Crystal record: Cs2AlVTe4 (C2)

This crystal was modelled from CsVSe2 (C2/c; itself a constructed crystal) by replacing Se by Te, then replacing 50% of the V by Al in an ordered pattern.

The geometry is from r2SCAN (500 eV cutoff) under symmetry constraints. Values from the hybrid HSE06 and PBEsol follow a separate relaxation.

Computing times, on virtual CPUs of a shared AMD EPYC server
Method | k-points | One run
r2SCAN | 6×6×6 | 5.5 min on 4 CPUs
PBEsol | 6×6×6 | 2.3 min on 2 CPUs
r2SCAN+rVV10 | 6×6×6 | 2.6 min on 2 CPUs
HSE06 | 3×3×3 | 2.8 min on 2 CPUs
HSE12s | 3×3×3 | 3 min on 2 CPUs
PBEsol+DMFT (w2dynamics) | 6×6×6 | not given
One run is the wall time to compute the 8-atom cell from scratch, at fixed geometry with those k-points, plus any analysis of its bands, orbitals and charges, which differs between methods. Semilocal runs correct the energies, forces and stresses of HSE06 and HSE12s for a coarse k-mesh, and a single run's time leaves them out. DMFT's k-points and times are for primitive cells, which can have fewer atoms, and one run covers its bands and all the iterations of its loop.

Spin-orbit coupling is left out of the properties listed below, though the crystal holds Te. The HSE06 k-mesh is coarse, which can put its gap about 0.05 eV off. Bulk Cs2AlVTe4 was computed with parallel spins. At its relaxed geometry under PBEsol, the lower of two antiparallel starts ends within 15 meV per magnetic atom, so the true order is left open.

Monoclinic, C2 (No. 5), with a = 8.303 Å, b = 13.544 Å, c = 6.540 Å, β = 113.4°
Al 2a (0, 0.5025, 0)
V 2b (0, 0.4975, 1/2)
Te 4c (0.309, 0.8913, 0.147), 4c (0.309, 0.1087, 0.652)
Cs 2a (0, 0.1385, 0), 2b (0, 0.8615, 1/2)

Al has 4 Te at 2.63 Å.

Property | Method and value
Band gap (eV) | r2SCAN gives 0.90, HSE06 gives 1.98, PBEsol gives 0.14
Formation energy (eV/atom) | r2SCAN gives −0.939, HSE06 gives −0.977, PBEsol gives −0.641
Spin moment per atom (μB) | r2SCAN gives 0.25, HSE06 gives 0.25, PBEsol gives 0.25
Volume per atom (Å³) | r2SCAN gives 42.20, HSE06 gives 43.03, PBEsol gives 38.98
Bulk modulus (GPa) | PBEsol gives 12
Harmonic-mean electron mass (m_e) | HSE06 gives 1.769

In r2SCAN the valence edge is mainly Te p and V d. Dynamical mean-field theory (PBEsol+DMFT in w2dynamics; U = 4.9 eV and J = 0.64 eV on V d; a static U of 2 eV on Te p) describes the paramagnet at 600 K. Such results depend on U and J, and a gap is typically 0.6 eV off. The paramagnet is an insulator, whose states are 70% V d just below the gap and 61% just above. It has a gap of about 0.5 eV and unscreened d moments of up to 2.2 μB.

At 0 K, r2SCAN finds no imaginary vibration at the zone centre.